Relaxed structures: Fm-3m SrO(100) on P21/m V2O5(001)

5 cells of SrO(100) on 3 of V2O5(001), with [011] along [010]; the film is strained by +3.0% and −2.5% in the plane and +0.0% along its normal. The learned potential PET-MAD placed the film on the substrate, for up to three pairs of terminations. DFT then relaxed up to 6 Å on each side of the interface, with the rest of the substrate held and the rest of the film rigid, and the same atoms of each slab alone.

The interface (125 O, 35 Sr and 36 V atoms), relaxed in r2SCAN+rVV10:
196
Lattice="3.549 0 0 0 18.7446 0 0 0 51.84" pbc="T T F"
O 2.665 1.88 6.505
O 2.665 8.128 6.505
O 2.665 14.377 6.505
O 2.66 5.883 7.886
O 2.66 12.131 7.886
O 2.66 18.38 7.886
V 2.663 1.484 8.009
V 2.663 7.732 8.009
V 2.663 13.981 8.009
O 0.885 1.509 8.621
O 0.885 7.757 8.621
O 0.885 14.005 8.621
O 2.659 3.382 8.751
O 2.659 9.631 8.751
O 2.659 15.879 8.751
V 2.659 4.907 9.307
V 2.659 11.155 9.307
V 2.659 17.404 9.307
O 0.885 5.21 9.768
O 0.885 11.458 9.768
O 0.885 17.706 9.768
O 2.659 0.82 10.249
O 2.659 7.068 10.249
O 2.659 13.316 10.249
V 0.884 1.134 10.695
V 0.884 7.382 10.695
V 0.884 13.63 10.695
O 0.885 2.663 11.224
O 0.885 8.911 11.224
O 0.885 15.16 11.224
O 2.659 4.529 11.396
O 2.659 10.778 11.396
O 2.659 17.026 11.396
V 0.884 4.567 12
V 0.884 10.815 12
V 0.884 17.063 12
O 0.887 0.152 12.126
O 0.887 6.4 12.126
O 0.887 12.648 12.126
O 2.662 1.953 13.497
O 0.887 4.147 13.507
O 2.662 8.201 13.497
O 0.887 10.395 13.507
O 2.662 14.449 13.497
O 0.887 16.643 13.507
O 2.662 5.948 14.878
O 2.662 12.196 14.878
O 2.662 18.444 14.878
V 2.662 1.554 15.022
V 2.662 7.802 15.022
V 2.662 14.05 15.022
O 0.887 1.559 15.622
O 0.887 7.808 15.622
O 0.887 14.056 15.622
O 2.662 3.425 15.776
O 2.662 9.673 15.776
O 2.662 15.922 15.776
V 2.662 4.974 16.307
V 2.662 11.222 16.307
V 2.662 17.471 16.307
O 0.887 5.287 16.778
O 0.887 11.535 16.778
O 0.887 17.783 16.778
O 2.662 0.85 17.222
O 2.662 7.098 17.222
O 2.662 13.346 17.222
V 0.887 1.163 17.693
V 0.887 7.411 17.693
V 0.887 13.659 17.693
O 0.887 2.712 18.224
O 0.887 8.96 18.224
O 0.887 15.208 18.224
O 2.662 4.577 18.378
O 2.662 10.826 18.378
O 2.662 17.074 18.378
V 0.887 4.583 18.978
V 0.887 10.831 18.978
V 0.887 17.079 18.978
O 0.887 0.189 19.122
O 0.887 6.437 19.122
O 0.887 12.685 19.122
O 2.662 1.99 20.493
O 0.887 4.184 20.503
O 2.662 8.238 20.493
O 0.887 10.432 20.503
O 2.662 14.486 20.493
O 0.887 16.68 20.503
O 2.662 6.017 21.878
O 2.662 12.269 21.894
O 2.662 18.503 21.914
V 2.662 1.628 22.011
V 2.662 7.882 22.009
V 2.662 14.132 22.013
O 0.888 1.613 22.624
O 0.887 7.876 22.613
O 0.887 14.128 22.624
O 2.662 3.491 22.751
O 2.662 9.75 22.762
O 2.662 15.995 22.786
V 2.662 5.035 23.277
V 2.662 11.29 23.299
V 2.663 17.534 23.324
O 0.887 5.343 23.771
O 0.887 11.594 23.79
O 0.888 17.836 23.827
O 2.662 7.185 24.229
O 2.662 13.432 24.248
O 2.662 0.914 24.263
V 0.888 1.232 24.692
V 0.887 7.505 24.662
V 0.887 13.75 24.686
O 0.888 2.77 25.219
O 0.887 9.031 25.23
O 2.662 4.669 25.342
O 0.888 15.273 25.266
O 2.661 10.912 25.377
O 2.663 17.156 25.421
V 0.887 4.692 25.909
V 0.886 10.928 25.952
V 0.889 17.178 25.998
O 0.887 6.522 26.115
O 0.887 12.759 26.133
O 0.888 0.268 26.173
O 0.886 4.239 27.431
O 0.887 10.494 27.485
O 0.89 16.735 27.533
Sr 0.899 0.243 29.782
Sr 0.9 7.778 29.828
Sr 0.9 11.52 29.84
Sr 0.899 15.293 29.794
Sr 0.9 4.005 29.906
O 2.674 2.103 30.03
O 2.674 5.924 30.05
O 2.674 13.41 29.997
O 2.675 9.618 30.061
O 2.673 17.161 30.061
Sr 2.674 13.404 32.45
O 0.899 0.267 32.468
Sr 2.674 2.12 32.468
O 0.899 4.014 32.487
Sr 2.674 5.903 32.478
O 0.9 7.769 32.468
Sr 2.674 9.645 32.474
O 0.899 11.525 32.465
O 0.899 15.267 32.461
Sr 2.674 17.142 32.467
Sr 0.899 0.271 35.046
O 2.674 2.145 35.046
Sr 0.899 4.019 35.046
O 2.674 5.894 35.046
Sr 0.899 7.769 35.046
O 2.674 9.643 35.046
Sr 0.899 11.517 35.046
O 2.674 13.392 35.046
Sr 0.899 15.266 35.046
O 2.674 17.141 35.046
O 0.899 0.271 37.62
Sr 2.674 2.145 37.62
O 0.899 4.019 37.62
Sr 2.674 5.894 37.62
O 0.899 7.769 37.62
Sr 2.674 9.643 37.62
O 0.899 11.517 37.62
Sr 2.674 13.392 37.62
O 0.899 15.266 37.62
Sr 2.674 17.141 37.62
Sr 0.899 0.271 40.195
O 2.674 2.145 40.195
Sr 0.899 4.019 40.195
O 2.674 5.894 40.195
Sr 0.899 7.769 40.195
O 2.674 9.643 40.195
Sr 0.899 11.517 40.195
O 2.674 13.392 40.195
Sr 0.899 15.266 40.195
O 2.674 17.141 40.195
O 0.897 0.271 42.77
Sr 2.675 2.147 42.77
O 0.897 4.02 42.77
Sr 2.675 5.895 42.77
O 0.897 7.769 42.77
Sr 2.675 9.644 42.77
O 0.897 11.518 42.77
Sr 2.675 13.393 42.77
O 0.897 15.266 42.77
Sr 2.675 17.142 42.77
O 2.672 2.14 45.244
O 2.672 5.889 45.244
O 2.672 9.638 45.244
O 2.672 13.387 45.244
O 2.672 17.136 45.244
Sr 0.898 0.27 45.313
Sr 0.898 4.019 45.313
Sr 0.898 7.768 45.313
Sr 0.898 11.517 45.313
Sr 0.898 15.266 45.313

The strained slab of Fm-3m SrO(100) alone (35 O and 35 Sr atoms), relaxed in r2SCAN+rVV10:
70
Lattice="3.549 0 0 0 18.7446 0 0 0 28.8" pbc="T T F"
Sr 0.901 0.272 6.723
Sr 0.901 4.021 6.723
Sr 0.901 7.77 6.723
Sr 0.901 11.519 6.723
Sr 0.901 15.268 6.723
O 2.675 2.145 6.78
O 2.675 5.894 6.78
O 2.675 9.643 6.78
O 2.675 13.392 6.78
O 2.675 17.141 6.78
O 0.901 0.272 9.236
O 0.901 4.021 9.236
O 0.901 7.77 9.236
O 0.901 11.519 9.236
O 0.901 15.268 9.236
Sr 2.675 2.147 9.261
Sr 2.675 5.896 9.261
Sr 2.675 9.645 9.261
Sr 2.675 13.393 9.261
Sr 2.675 17.142 9.261
Sr 0.901 0.273 11.825
O 2.676 2.147 11.825
Sr 0.901 4.021 11.825
O 2.676 5.896 11.825
Sr 0.901 7.771 11.825
O 2.676 9.645 11.825
Sr 0.901 11.519 11.825
O 2.676 13.394 11.825
Sr 0.901 15.268 11.825
O 2.676 17.143 11.825
O 0.901 0.273 14.4
Sr 2.676 2.147 14.4
O 0.901 4.021 14.4
Sr 2.676 5.896 14.4
O 0.901 7.771 14.4
Sr 2.676 9.645 14.4
O 0.901 11.519 14.4
Sr 2.676 13.394 14.4
O 0.901 15.268 14.4
Sr 2.676 17.143 14.4
Sr 0.901 0.273 16.975
O 2.676 2.147 16.975
Sr 0.901 4.021 16.975
O 2.676 5.896 16.975
Sr 0.901 7.771 16.975
O 2.676 9.645 16.975
Sr 0.901 11.519 16.975
O 2.676 13.394 16.975
Sr 0.901 15.268 16.975
O 2.676 17.143 16.975
O 0.899 0.273 19.55
Sr 2.677 2.148 19.549
O 0.899 4.022 19.55
Sr 2.677 5.897 19.549
O 0.899 7.771 19.55
Sr 2.677 9.646 19.549
O 0.899 11.52 19.55
Sr 2.677 13.395 19.549
O 0.899 15.268 19.55
Sr 2.677 17.144 19.549
O 2.674 2.142 22.024
O 2.674 5.891 22.024
O 2.674 9.64 22.024
O 2.674 13.389 22.024
O 2.674 17.138 22.024
Sr 0.9 0.272 22.093
Sr 0.9 4.021 22.093
Sr 0.9 7.77 22.093
Sr 0.9 11.519 22.093
Sr 0.9 15.268 22.093
